Relaxed point defects in Bi3InSe6 (R3m)

Each is one defect in a periodic cell, named by the atoms that it adds and removes. Nearby atoms may have rearranged, and its site needn't be the most stable one. Unless it was free, the lattice is the bulk crystal's, which may come from another functional.

One interstitial In atom (Bi21In8Se42, charge +2, atomic moments summing to 0.7 μB), relaxed in r2SCAN+rVV10:
71
Lattice="-8.1896 -7.0924 0 2.0474 -10.6386 0 0 -2.3641 19.3583" pbc="T T T"
Bi -6.129 -17.718 0.068
Bi -4.101 -14.199 0.06
Bi -6.166 -10.639 0.069
Bi -2.053 -10.634 0.052
Bi -4.08 -7.118 0.056
Bi -2.05 -3.552 0.055
Se -6.169 -13.009 1.594
Se -2.055 -13 1.6
Se -4.1 -9.468 1.62
Se -0.002 -9.431 1.588
Se -6.125 -5.917 1.624
Se -2.04 -5.932 1.592
Se -0.02 -2.344 1.618
Se -6.106 -15.384 4.257
Se -4.087 -11.806 4.283
Se 0.005 -11.827 4.264
Se -6.145 -8.292 4.287
Se -2.024 -8.265 4.25
Se -4.061 -4.731 4.269
Se 0.029 -4.733 4.279
Bi -6.157 -17.751 5.831
Bi -4.091 -14.178 5.833
Bi -2.057 -10.606 5.822
Bi -4.09 -7.1 5.824
Bi 0.043 -7.092 5.82
Bi -2.03 -3.545 5.837
Bi -6.135 -10.64 5.908
Se -4.119 -16.564 7.772
Se -6.127 -13.022 7.812
Se -2.034 -12.971 7.78
Se -4.086 -9.45 7.816
Se -0.007 -9.453 7.842
Se -2.014 -5.939 7.781
Se -0.001 -2.363 7.825
Bi -4.098 -4.732 9.4
Bi -6.192 -15.414 9.771
Bi -0.024 -11.766 9.778
Bi -4.082 -11.739 9.754
Bi -6.219 -8.303 9.757
Bi -2.011 -8.283 9.787
Bi 0.061 -4.783 9.752
Se -2.08 -3.576 11.245
Se -4.075 -14.195 11.252
Se -4.123 -7.051 11.269
Se -6.167 -17.74 11.387
Se -6.152 -10.636 11.356
Se -2.065 -10.627 11.392
Se 0.001 -7.099 11.387
In -2.066 -15.335 12.834
Se -6.151 -12.999 14.296
Se -4.095 -9.445 14.312
Se -0.001 -9.444 14.288
Se -0.004 -2.36 14.318
Se -4.034 -16.508 14.48
Se -2.045 -13.055 14.477
Se -2.123 -5.883 14.465
In -6.209 -15.314 15.632
In -4.163 -11.786 15.629
In 0.067 -11.762 15.642
In -6.136 -8.334 15.649
In -2.045 -8.342 15.642
In 0.038 -4.689 15.63
In -2.042 -15.36 16.102
Se -6.108 -17.72 17.352
Se -2.034 -10.668 17.366
Se -6.13 -10.648 17.39
Se 0.004 -7.072 17.362
Se -4.131 -14.166 17.459
Se 0.068 -14.181 17.463
Se -4.078 -7.149 17.463
Bi -0.002 -9.456 19.354

Se in place of one Bi atom (Bi20In7Se43, charge +1), relaxed in r2SCAN+rVV10:
70
Lattice="-8.1896 -7.0924 0 2.0474 -10.6386 0 0 -2.3641 19.3583" pbc="T T T"
Se -6.154 -13.005 1.513
Se -2.062 -13.005 1.525
Se -0.013 -9.458 1.526
Se -4.095 -9.444 1.515
Se -6.159 -5.923 1.507
Se -2.068 -5.906 1.508
Se -0.012 -2.361 1.526
Se -6.112 -15.372 4.367
Se -4.06 -11.835 4.367
Se 0.034 -11.814 4.36
Se -6.125 -8.29 4.365
Se -2.011 -8.256 4.37
Se -4.081 -4.732 4.355
Se 0.039 -4.741 4.361
Bi -6.131 -10.69 5.946
Bi -1.982 -10.616 5.942
Bi -4.12 -7.058 5.938
Bi -2.03 -3.543 5.925
Bi -6.101 -17.722 5.954
Bi -4.096 -14.173 5.955
Bi 0.019 -7.111 5.956
Se -4.095 -16.542 7.889
Se -6.126 -13.029 7.902
Se -2.011 -12.977 7.908
Se 0.039 -9.452 7.902
Se -2.066 -5.909 7.912
Se 0.018 -2.4 7.91
Se -4.076 -9.459 7.984
Bi -4.181 -11.818 9.796
Bi -0.058 -11.819 9.785
Bi -2 -8.355 9.79
Bi -6.099 -8.204 9.795
Bi -4.074 -4.793 9.778
Bi 0.042 -4.687 9.784
Se -6.152 -15.364 10.26
Se -6.155 -17.508 11.435
Se -4.299 -14.299 11.434
Se -2.085 -10.68 11.39
Se -6.164 -10.59 11.394
Se 0.187 -7.197 11.443
Se -4.052 -7.101 11.39
Se -2.05 -3.553 11.372
Se -2.117 -13.019 14.226
Se -2.006 -5.925 14.226
Se -0.014 -2.288 14.222
Se -4.108 -16.536 14.312
Se -6.162 -12.992 14.303
Se -4.111 -9.439 14.284
Se -0.013 -9.445 14.308
In -2.025 -15.369 15.523
In -0.051 -11.83 15.525
In -0.015 -4.666 15.526
In -6.157 -15.351 15.613
In -4.115 -11.802 15.568
In -6.156 -8.261 15.576
In -2.064 -8.258 15.57
Se -6.121 -17.733 17.347
Se -4.086 -14.181 17.346
Se 0.012 -14.185 17.251
Se -2.039 -10.671 17.312
Se -6.149 -10.628 17.316
Se -4.056 -7.08 17.314
Se 0.012 -7.102 17.346
Bi -4.113 -16.551 19.29
Bi -6.164 -13.012 19.298
Bi -2.069 -13.008 19.315
Bi 2.032 -13.006 19.312
Bi -4.112 -9.463 19.299
Bi -0.007 -9.468 19.293
Bi -2.063 -5.918 19.314

Se in place of one In atom (Bi21In6Se43, charge +1), loosely relaxed in r2SCAN+rVV10:
70
Lattice="-8.1896 -7.0924 0 2.0474 -10.6386 0 0 -2.3641 19.3583" pbc="T T T"
Se -6.172 -12.997 1.534
Se -2.091 -12.977 1.538
Se -4.123 -9.446 1.524
Se 0.001 -9.447 1.534
Se -6.145 -5.906 1.525
Se -2.079 -5.916 1.52
Se -0.026 -2.382 1.541
Se -6.116 -15.376 4.346
Se -4.071 -11.827 4.347
Se 0.019 -11.822 4.348
Se -6.119 -8.281 4.345
Se -2.022 -8.282 4.342
Se -4.071 -4.735 4.347
Se 0.025 -4.733 4.343
Bi -6.128 -17.735 5.935
Bi -4.079 -14.184 5.934
Bi -6.128 -10.639 5.932
Bi -2.035 -10.639 5.937
Bi -4.078 -7.095 5.934
Bi 0.014 -7.096 5.927
Bi -2.032 -3.547 5.932
Se -4.082 -16.572 7.883
Se -6.118 -13.003 7.884
Se -2.037 -13.008 7.871
Se -4.086 -9.46 7.878
Se 0.005 -9.455 7.881
Se -2.035 -5.917 7.871
Se 0.014 -2.37 7.874
Bi -6.133 -15.373 9.825
Bi -2.036 -15.371 9.824
Bi -4.081 -11.825 9.838
Bi 0.007 -11.832 9.827
Bi -6.136 -8.292 9.837
Bi -2.05 -8.28 9.839
Bi 0.003 -4.733 9.827
Se -6.145 -17.744 11.396
Se -4.087 -14.185 11.398
Se -6.143 -10.681 11.439
Se -2.022 -10.627 11.436
Se -4.125 -7.082 11.431
Se -0.01 -7.093 11.394
Se -2.051 -3.554 11.409
Se -4.235 -16.449 14.282
Se -6.148 -13.164 14.269
Se -2.023 -12.953 14.289
Se -4.103 -9.46 14.278
Se 0.147 -9.353 14.26
Se -2.106 -5.914 14.286
Se 0.008 -2.397 14.277
Se -6.154 -15.345 15.543
In -2.054 -15.306 15.616
In -4.074 -11.813 15.613
In 0.046 -11.823 15.606
In -6.16 -8.287 15.598
In -2.066 -8.253 15.612
In -0.054 -4.75 15.608
Se -6.149 -17.797 17.333
Se -4.049 -14.152 17.337
Se -6.144 -10.689 17.297
Se -2.009 -10.603 17.301
Se -4.147 -7.074 17.302
Se -0.071 -7.056 17.344
Se 0.001 -14.187 17.355
Bi -4.12 -16.539 19.327
Bi -6.158 -13.011 19.322
Bi -2.053 -12.999 19.328
Bi -4.107 -9.455 19.314
Bi -0.006 -9.457 19.315
Bi -2.071 -5.902 19.33
Bi -0.006 -2.376 19.331

Bi in place of one Se atom (Bi22In7Se41, charge -1), relaxed in r2SCAN+rVV10:
70
Lattice="-8.1896 -7.0924 0 2.0474 -10.6386 0 0 -2.3641 19.3583" pbc="T T T"
Se -6.152 -12.971 1.53
Se -2.065 -13 1.539
Se -4.105 -9.452 1.519
Se -0.035 -9.473 1.528
Se -6.136 -5.922 1.536
Se -2.055 -5.914 1.54
Se -0.005 -2.361 1.541
Bi -6.135 -15.375 3.903
Se 0.001 -11.868 4.364
Se -4.055 -11.78 4.365
Se -6.084 -8.312 4.371
Se -2.058 -8.278 4.366
Se -4.023 -4.739 4.36
Se 0.005 -4.696 4.368
Bi -4.109 -14.206 5.841
Bi -6.128 -17.701 5.856
Bi 0.04 -7.105 5.873
Bi -6.13 -10.649 5.985
Bi -2.02 -10.634 5.982
Bi -4.084 -7.088 5.981
Bi -2.037 -3.549 5.998
Se -4.1 -16.544 7.885
Se -6.128 -13.02 7.894
Se -1.994 -12.957 7.942
Se -4.077 -9.458 7.882
Se 0.025 -9.451 7.899
Se -2.079 -5.911 7.945
Se 0.02 -2.422 7.945
Bi -4.091 -11.837 9.85
Bi -0.008 -11.837 9.828
Bi -6.15 -8.268 9.845
Bi -2.024 -8.275 9.85
Bi -4.079 -4.737 9.825
Bi 0.007 -4.722 9.822
Bi -6.134 -15.375 9.851
Se -6.12 -17.73 11.431
Se -4.107 -14.173 11.433
Se -6.15 -10.637 11.424
Se -2.056 -10.649 11.428
Se -4.1 -7.088 11.422
Se -0.002 -7.119 11.43
Se -2.053 -3.549 11.426
Se -4.109 -16.543 14.296
Se -6.165 -12.991 14.298
Se -2.063 -12.998 14.299
Se -4.104 -9.447 14.3
Se -0.007 -9.45 14.298
Se -2.067 -5.902 14.289
Se -0.017 -2.354 14.294
In -6.151 -15.357 15.569
In -2.063 -15.362 15.568
In -4.11 -11.814 15.561
In -0.014 -11.81 15.57
In -6.156 -8.266 15.567
In -2.052 -8.262 15.568
In -0.023 -4.717 15.562
Se -4.103 -14.201 17.343
Se -6.129 -10.627 17.336
Se -2.022 -10.645 17.346
Se -4.082 -7.086 17.344
Se -6.131 -17.74 17.352
Se 0.018 -14.194 17.35
Se 0 -7.102 17.351
Bi -4.097 -16.55 19.322
Bi -6.153 -12.986 19.304
Bi -2.074 -13.018 19.302
Bi -4.085 -9.463 19.304
Bi -0.014 -9.456 19.317
Bi -2.053 -5.913 19.335
Bi -0.009 -2.377 19.313

In in place of one Se atom (Bi21In8Se41, charge +1), relaxed in r2SCAN+rVV10:
70
Lattice="-8.1896 -7.0924 0 2.0474 -10.6386 0 0 -2.3641 19.3583" pbc="T T T"
Bi -6.104 -17.674 0.029
Bi -4.059 -14.191 0.01
Bi -2.071 -10.664 0
Se -6.115 -13.048 1.62
Se -2.011 -13.007 1.58
Se -4.082 -9.443 1.566
Se -2.001 -5.899 1.56
Se 0.03 -2.329 1.562
Se 0.179 -9.346 1.71
Se -6.143 -5.863 1.663
In -6.124 -15.155 3.522
Se -4.065 -11.881 4.299
Se -2.146 -8.305 4.29
Se -4.03 -4.76 4.299
Se 0.022 -4.757 4.272
Se 0.047 -11.835 4.36
Se -6.165 -8.272 4.374
Bi -0.03 -7.208 5.726
Bi -4.031 -14.25 5.812
Bi -6.124 -10.718 5.884
Bi -2.03 -10.655 5.925
Bi -2.024 -3.619 5.892
Bi -6.146 -17.84 6.049
Bi -4.108 -7.121 5.952
Se -2.113 -13.062 7.749
Se -6.185 -13.011 7.815
Se -4.12 -9.468 7.843
Se -0.052 -9.468 7.847
Se -0.001 -2.284 7.772
Se -4.116 -16.542 7.88
Se -2.075 -5.897 7.879
Bi -6.151 -15.37 9.81
Bi -4.161 -11.863 9.774
Bi -0.063 -11.82 9.844
Bi -6.141 -8.271 9.846
Bi -2.083 -8.292 9.795
Bi -4.073 -4.759 9.831
Bi -0.035 -4.788 9.814
Se -6.211 -17.732 11.389
Se -4.151 -14.187 11.383
Se -6.173 -10.661 11.377
Se -2.112 -10.634 11.382
Se -4.132 -7.1 11.429
Se -0.05 -7.07 11.395
Se -2.066 -3.526 11.42
Se -4.108 -16.423 14.341
Se -6.151 -12.968 14.344
Se -2.079 -12.948 14.307
Se -4.15 -9.419 14.34
Se -0.09 -9.436 14.274
Se -2.067 -5.848 14.325
Se -0.003 -2.31 14.344
In -6.262 -15.359 15.52
In -2.025 -15.274 15.626
In -4.101 -11.779 15.622
In -0.032 -11.785 15.603
In -2.091 -8.219 15.588
In -6.161 -8.147 15.557
In -0.012 -4.683 15.601
Se -6.078 -17.692 17.365
Se 0.06 -14.167 17.4
Se -6.085 -10.714 17.443
Se -2.007 -10.627 17.417
Se -4.062 -7.103 17.388
Se 0.065 -7.104 17.377
Se -3.919 -14.122 17.495
Bi -6.132 -12.902 19.33
Bi -4.036 -9.436 19.342
Bi 0.029 -9.439 19.343
Bi -2.017 -5.89 19.349

In in place of one Se atom (Bi21In8Se41, charge +3), relaxed in r2SCAN+rVV10:
70
Lattice="-8.1896 -7.0924 0 2.0474 -10.6386 0 0 -2.3641 19.3583" pbc="T T T"
Se -2.057 -12.988 1.533
Se -4.116 -9.43 1.535
Se -2.039 -5.867 1.523
Se -0.029 -2.323 1.524
Se -6.169 -13.041 1.578
Se 0.03 -9.369 1.598
Se -6.23 -5.84 1.614
In -6.206 -15.313 3.309
Se -4.048 -11.878 4.346
Se 0.062 -11.79 4.339
Se 0.045 -4.795 4.336
Se -4.116 -4.729 4.339
Se -6.161 -8.288 4.352
Se -2.015 -8.247 4.363
Bi -2.024 -3.562 5.829
Bi -6.102 -10.681 5.896
Bi -2.013 -10.613 5.908
Bi -4.119 -7.112 5.918
Bi -3.986 -14.144 6.032
Bi -6.112 -17.863 6.061
Bi -0.069 -7.062 6.064
Se -2.086 -13.088 7.77
Se -1.975 -5.925 7.792
Se -0.014 -2.315 7.781
Se -4.054 -16.573 7.917
Se -6.131 -12.996 7.886
Se -4.081 -9.47 7.876
Se -0.013 -9.493 7.89
Bi -6.13 -15.385 9.825
Bi -4.106 -11.824 9.836
Bi -6.107 -8.29 9.843
Bi -2.051 -8.312 9.848
Bi -2.059 -15.395 9.912
Bi 0.014 -11.814 9.929
Bi 0.027 -4.767 9.931
Se -6.157 -17.739 11.424
Se -4.098 -14.201 11.417
Se -6.121 -10.665 11.436
Se -2.06 -10.642 11.432
Se -4.106 -7.123 11.439
Se 0.005 -7.103 11.437
Se -2.043 -3.566 11.457
Se -4.112 -16.446 14.297
Se -6.132 -12.987 14.328
Se -2.049 -12.957 14.302
Se -0.07 -9.477 14.297
Se -4.138 -9.426 14.324
Se -2.062 -5.88 14.318
Se 0.055 -2.346 14.299
In -6.236 -15.371 15.527
In 0.043 -11.848 15.543
In -6.144 -8.151 15.546
In -2.045 -15.31 15.584
In -4.092 -11.786 15.577
In -2.08 -8.245 15.58
In -0.002 -4.702 15.575
Se -6.132 -17.693 17.325
Se 0.018 -14.116 17.341
Se 0.017 -7.097 17.343
Se -4.004 -14.114 17.43
Se -6.167 -10.691 17.427
Se -2.133 -10.56 17.414
Se -4.13 -7.071 17.365
Bi -4.093 -16.544 19.31
Bi -2.135 -13.045 19.3
Bi 2.016 -12.964 19.326
Bi -6.168 -12.881 19.287
Bi -4.023 -9.452 19.298
Bi 0.001 -9.414 19.293
Bi -2.057 -5.885 19.313

In in place of one Se atom (Bi21In8Se41, charge -1), relaxed in r2SCAN+rVV10:
70
Lattice="-8.1896 -7.0924 0 2.0474 -10.6386 0 0 -2.3641 19.3583" pbc="T T T"
Bi -2.051 -10.675 0.001
Bi -6.125 -10.635 0.019
Bi -8.161 -7.087 0.037
Bi 0.028 -7.116 0.021
Bi -2.027 -3.562 0.006
Bi -4.087 -14.222 0.051
Se -2.023 -13.032 1.583
Se -4.072 -9.47 1.56
Se -2.03 -5.947 1.57
Se 0.025 -2.391 1.575
Se -6.131 -13.144 1.697
Se 0.129 -9.408 1.691
Se -6.19 -5.889 1.706
In -6.116 -15.382 3.714
Se -0.056 -11.914 4.301
Se -4.047 -11.713 4.318
Se -6.098 -8.335 4.325
Se -2.082 -8.249 4.339
Se -4.03 -4.735 4.313
Se -0.008 -4.691 4.34
Bi -6.195 -17.713 5.614
Bi -4.131 -14.127 5.634
Bi 0.061 -7.122 5.759
Bi -6.168 -10.643 5.982
Bi -2.019 -10.592 5.982
Bi -4.124 -7.067 5.979
Bi -2.058 -3.568 5.979
Se -4.145 -16.535 7.831
Se -6.13 -13.012 7.847
Se -2.066 -12.976 7.844
Se -4.09 -9.455 7.839
Se 0.011 -9.447 7.863
Se -2.08 -5.93 7.874
Se -0.006 -2.373 7.861
Bi -4.104 -4.752 9.748
Bi -6.149 -15.371 9.796
Bi -4.128 -11.844 9.822
Bi -0.039 -11.839 9.778
Bi -2.022 -8.276 9.812
Bi -6.171 -8.226 9.777
Bi -0.002 -4.708 9.776
Se -6.157 -17.73 11.382
Se -4.119 -14.19 11.385
Se -6.173 -10.625 11.377
Se -2.072 -10.641 11.388
Se -4.141 -7.081 11.379
Se -0.014 -7.096 11.391
Se -2.074 -3.54 11.375
Se -6.136 -12.988 14.321
Se -2.066 -12.977 14.315
Se -4.137 -9.451 14.347
Se -0.042 -9.443 14.312
Se -2.063 -5.875 14.319
Se -4.099 -16.485 14.365
Se -0.008 -2.34 14.362
In -6.201 -15.349 15.57
In -2.023 -15.311 15.629
In -4.095 -11.815 15.627
In -0.032 -11.793 15.621
In -6.155 -8.216 15.601
In -2.076 -8.239 15.593
In 0.003 -4.726 15.604
Se -6.085 -17.763 17.41
Se 0.031 -14.219 17.414
Se -6.102 -10.754 17.446
Se -2.015 -10.662 17.426
Se -4.048 -7.14 17.394
Se 0.06 -7.119 17.382
Se -3.978 -14.174 17.463
Bi -4.073 -9.454 19.348

In in place of one Se atom (Bi21In8Se41, charge -3), relaxed in r2SCAN+rVV10:
70
Lattice="-8.1896 -7.0924 0 2.0474 -10.6386 0 0 -2.3641 19.3583" pbc="T T T"
Bi -6.146 -17.639 0.028
Bi -4.203 -14.247 -0.001
Bi 0.071 -7.154 0.02
Se -4.103 -9.464 1.522
Se -6.155 -13.053 1.628
Se -2.072 -12.938 1.562
Se 0.033 -9.453 1.636
Se -2.115 -5.955 1.574
Se -6.198 -5.87 1.63
Se 0.049 -2.37 1.555
Se -2.037 -8.274 4.344
Se 0.021 -4.735 4.339
Se -6.118 -15.375 4.362
Se -4.08 -11.822 4.354
Se 0.02 -11.824 4.351
Se -6.11 -8.282 4.361
Se -4.067 -4.72 4.353
Bi -4.083 -14.188 5.943
Bi -6.132 -10.642 5.932
Bi -2.034 -10.634 5.928
Bi -4.084 -7.091 5.944
Bi 0.012 -7.091 5.931
Bi -2.033 -3.54 5.938
Bi -6.13 -17.735 5.955
Se -4.097 -16.549 7.879
Se -6.152 -13.011 7.879
Se -2.022 -13.004 7.872
Se 0.016 -9.472 7.878
Se -4.088 -9.444 7.875
Se -2.031 -5.913 7.889
Se 0.012 -2.357 7.888
Bi -4.09 -11.823 9.838
Bi -6.138 -15.362 9.86
Bi -2.043 -15.365 9.851
Bi -0.003 -11.827 9.86
Bi -6.125 -8.281 9.857
Bi -2.039 -8.282 9.861
Bi 0.009 -4.727 9.857
Se -6.148 -17.732 11.438
Se -4.094 -14.17 11.426
Se -2.071 -10.651 11.432
Se -6.126 -10.643 11.426
Se -4.079 -7.1 11.433
Se -0.004 -7.077 11.439
Se -2.068 -3.558 11.436
Se -3.92 -16.442 14.032
Se -0.193 -9.353 14.037
Se -0.037 -2.538 14.028
Se -6.123 -13.034 14.369
Se -2.041 -12.95 14.394
Se -4.16 -9.465 14.374
Se -2.06 -5.903 14.366
In -6.151 -15.505 15.401
In 0.109 -11.733 15.435
In -6.279 -8.191 15.407
In -2.063 -15.348 15.64
In -2.067 -8.286 15.633
In 0.008 -4.707 15.613
In -4.11 -11.82 15.722
In -6.137 -17.709 17.179
Se 0.048 -14.278 17.44
Se -3.96 -14.161 17.442
Se -6.18 -10.79 17.418
Se -2.144 -10.524 17.444
Se -0.086 -7.095 17.449
Se -4.031 -7.033 17.436
Bi -2.041 -13.051 19.321
Bi -6.18 -13.011 19.32
Bi -4.081 -9.437 19.326
Bi -2.055 -5.914 19.261

In in place of one Se atom (Bi21In8Se41, charge -2, atomic moments summing to 0.6 μB), relaxed in r2SCAN+rVV10:
70
Lattice="-8.1896 -7.0924 0 2.0474 -10.6386 0 0 -2.3641 19.3583" pbc="T T T"
Bi 0.074 -7.182 0.038
Bi -6.132 -17.669 0.065
Bi -4.171 -14.273 0.063
Se -2.029 -12.979 1.529
Se -4.083 -9.485 1.504
Se -6.152 -13.066 1.637
Se -0.019 -9.507 1.613
Se -2.111 -5.931 1.551
Se 0.065 -2.397 1.552
Se -6.169 -5.908 1.662
Se 0.021 -4.738 4.346
Se -6.12 -15.376 4.369
Se -4.071 -11.825 4.353
Se 0.025 -11.828 4.361
Se -6.112 -8.28 4.364
Se -2.032 -8.278 4.351
Se -4.07 -4.721 4.357
Bi -4.079 -14.185 5.945
Bi -6.128 -10.643 5.934
Bi -2.033 -10.634 5.937
Bi -4.081 -7.091 5.946
Bi 0.011 -7.092 5.939
Bi -2.032 -3.544 5.944
Bi -6.128 -17.732 5.961
Se -4.087 -16.547 7.887
Se -6.15 -13.011 7.88
Se -2.032 -13.006 7.884
Se 0.014 -9.47 7.882
Se -4.088 -9.444 7.877
Se -2.035 -5.914 7.896
Se 0.015 -2.36 7.889
Bi -4.095 -11.822 9.836
Bi -6.138 -15.36 9.852
Bi -2.039 -15.368 9.86
Bi -0.001 -11.827 9.856
Bi -6.126 -8.28 9.86
Bi -2.04 -8.283 9.858
Bi 0.009 -4.722 9.853
Se -6.15 -17.727 11.429
Se -4.099 -14.166 11.422
Se -2.076 -10.658 11.425
Se -6.137 -10.635 11.432
Se -4.078 -7.104 11.438
Se -0.004 -7.073 11.431
Se -2.061 -3.55 11.44
Se -3.935 -16.431 14.037
Se -0.224 -9.349 14.026
Se -0.05 -2.438 14.155
Se -6.154 -12.99 14.339
Se -2.08 -12.943 14.376
Se -4.157 -9.449 14.38
Se -2.063 -5.871 14.366
In -6.182 -15.485 15.292
In 0.008 -11.683 15.429
In -6.21 -8.144 15.454
In -2.067 -15.333 15.639
In -2.076 -8.252 15.637
In -0.003 -4.691 15.636
In -4.136 -11.816 15.717
In -6.124 -17.699 17.184
Se -4.013 -14.222 17.401
Se 0.071 -14.233 17.417
Se -6.177 -10.786 17.431
Se -2.12 -10.555 17.423
Se -0.035 -7.151 17.406
Se -4.023 -7.031 17.433
Bi -2.026 -5.93 19.245
Bi -2.051 -13.069 19.278
Bi -6.161 -13.032 19.314
Bi -4.073 -9.448 19.328

In in place of one Bi atom (Bi47In17Se96, charge -1, atomic moments summing to 0.6 μB), relaxed in r2SCAN+rVV10:
160
Lattice="-16.3792 0 0 -8.1896 -14.1848 0 -8.1896 4.7283 19.3583" pbc="T T T"
Se -22.599 -13.05 1.427
Se -10.162 -13.055 1.427
Se -16.379 -2.274 1.423
Se -18.445 -13.003 1.524
Se -14.316 -13.003 1.527
Se -20.478 -9.478 1.529
Se -16.379 -9.462 1.531
Se -12.289 -9.472 1.528
Se -8.191 -9.474 1.523
Se -18.412 -5.907 1.528
Se -14.343 -5.912 1.527
Se -10.237 -5.916 1.525
Se -6.144 -5.916 1.528
Se -12.294 -2.359 1.524
Se -8.192 -2.372 1.528
Se -4.085 -2.362 1.524
Se -24.563 -11.821 4.342
Se -20.476 -11.824 4.341
Se -16.374 -11.821 4.342
Se -12.271 -11.823 4.34
Se -22.515 -8.273 4.346
Se -18.423 -8.273 4.343
Se -14.327 -8.272 4.345
Se -10.232 -8.274 4.345
Se -20.468 -4.728 4.346
Se -16.373 -4.72 4.343
Se -12.279 -4.726 4.346
Se -8.184 -4.727 4.349
Se -18.42 -1.18 4.343
Se -14.326 -1.18 4.343
Se -10.231 -1.179 4.346
Se -6.136 -1.18 4.346
Bi -22.518 -10.64 5.929
Bi -18.424 -10.639 5.925
Bi -14.324 -10.64 5.926
Bi -10.229 -10.64 5.929
Bi -20.468 -7.092 5.933
Bi -16.375 -7.089 5.928
Bi -12.28 -7.092 5.932
Bi -8.184 -7.093 5.933
Bi -18.42 -3.543 5.93
Bi -14.327 -3.542 5.93
Bi -10.233 -3.544 5.934
Bi -6.135 -3.544 5.934
Bi -16.373 0.001 5.928
Bi -12.282 0.001 5.93
Bi -8.184 0.002 5.933
Bi -4.086 0.001 5.929
Se -24.564 -9.46 7.873
Se -20.468 -9.46 7.874
Se -16.373 -9.459 7.868
Se -12.28 -9.46 7.873
Se -22.516 -5.913 7.874
Se -18.421 -5.912 7.875
Se -14.328 -5.913 7.874
Se -10.232 -5.912 7.874
Se -20.467 -2.366 7.873
Se -16.374 -2.366 7.875
Se -12.28 -2.366 7.873
Se -8.184 -2.366 7.874
Se -18.42 1.179 7.874
Se -14.328 1.18 7.874
Se -10.232 1.181 7.874
Se -6.136 1.181 7.874
Bi -26.611 -8.279 9.836
Bi -22.517 -8.279 9.836
Bi -18.42 -8.279 9.835
Bi -14.327 -8.279 9.836
Bi -24.564 -4.732 9.836
Bi -20.469 -4.731 9.837
Bi -16.374 -4.732 9.839
Bi -12.279 -4.731 9.837
Bi -22.516 -1.186 9.836
Bi -18.421 -1.186 9.839
Bi -14.327 -1.185 9.838
Bi -10.233 -1.186 9.836
Bi -20.469 2.36 9.838
Bi -16.375 2.36 9.839
Bi -12.28 2.36 9.838
Bi -8.185 2.362 9.836
Se -26.612 -10.644 11.417
Se -22.516 -10.644 11.416
Se -18.422 -10.644 11.415
Se -14.326 -10.644 11.415
Se -24.564 -7.098 11.414
Se -20.468 -7.098 11.412
Se -16.373 -7.099 11.415
Se -12.28 -7.098 11.413
Se -22.516 -3.552 11.415
Se -18.422 -3.552 11.416
Se -14.326 -3.551 11.415
Se -10.231 -3.552 11.415
Se -20.469 -0.007 11.416
Se -16.374 -0.006 11.417
Se -12.279 -0.007 11.416
Se -8.184 -0.005 11.412
Se -24.591 -9.455 14.295
Se -16.404 -9.459 14.283
Se -28.682 -9.441 14.292
Se -20.5 -9.443 14.295
Se -26.638 -5.908 14.301
Se -22.546 -5.91 14.303
Se -18.46 -5.918 14.301
Se -14.339 -5.917 14.298
Se -24.59 -2.366 14.303
Se -20.499 -2.367 14.293
Se -16.4 -2.37 14.316
Se -12.304 -2.365 14.295
Se -22.554 1.173 14.298
Se -18.455 1.184 14.317
Se -14.342 1.186 14.317
Se -10.248 1.171 14.296
In -26.637 -8.273 15.578
In -22.544 -8.275 15.583
In -18.446 -8.278 15.581
In -14.356 -8.278 15.579
In -16.397 -4.754 15.596
In -24.59 -4.727 15.583
In -20.494 -4.726 15.58
In -12.305 -4.724 15.581
In -22.538 -1.181 15.581
In -18.451 -1.185 15.585
In -14.347 -1.182 15.586
In -10.258 -1.181 15.584
In -20.519 2.382 15.597
In -16.399 2.368 15.583
In -12.277 2.381 15.6
In -8.211 2.367 15.577
Se -28.654 -7.089 17.34
Se -24.575 -7.1 17.348
Se -20.487 -7.092 17.341
Se -22.522 -3.552 17.346
Se -26.621 -3.549 17.349
Se -24.571 -0.013 17.342
Se -18.413 3.543 17.35
Se -16.387 -7.16 17.366
Se -18.438 -3.543 17.353
Se -14.323 -3.538 17.352
Se -20.475 -0.017 17.352
Se -16.38 -0.004 17.352
Se -12.291 -0.019 17.355
Se -14.352 3.542 17.353
Se -22.58 3.568 17.367
Se -10.192 3.566 17.369
In -16.385 -9.455 19.204
Bi -28.699 -9.454 19.303
Bi -24.578 -9.462 19.315
Bi -20.456 -9.456 19.308
Bi -26.632 -5.917 19.317
Bi -22.527 -5.918 19.318
Bi -18.433 -5.947 19.317
Bi -14.348 -5.94 19.31
Bi -24.575 -2.368 19.319
Bi -20.485 -2.37 19.312
Bi -16.388 -2.378 19.309
Bi -12.291 -2.371 19.316
Bi -22.548 1.198 19.315
Bi -18.443 1.181 19.308
Bi -14.334 1.18 19.31
Bi -10.225 1.199 19.314
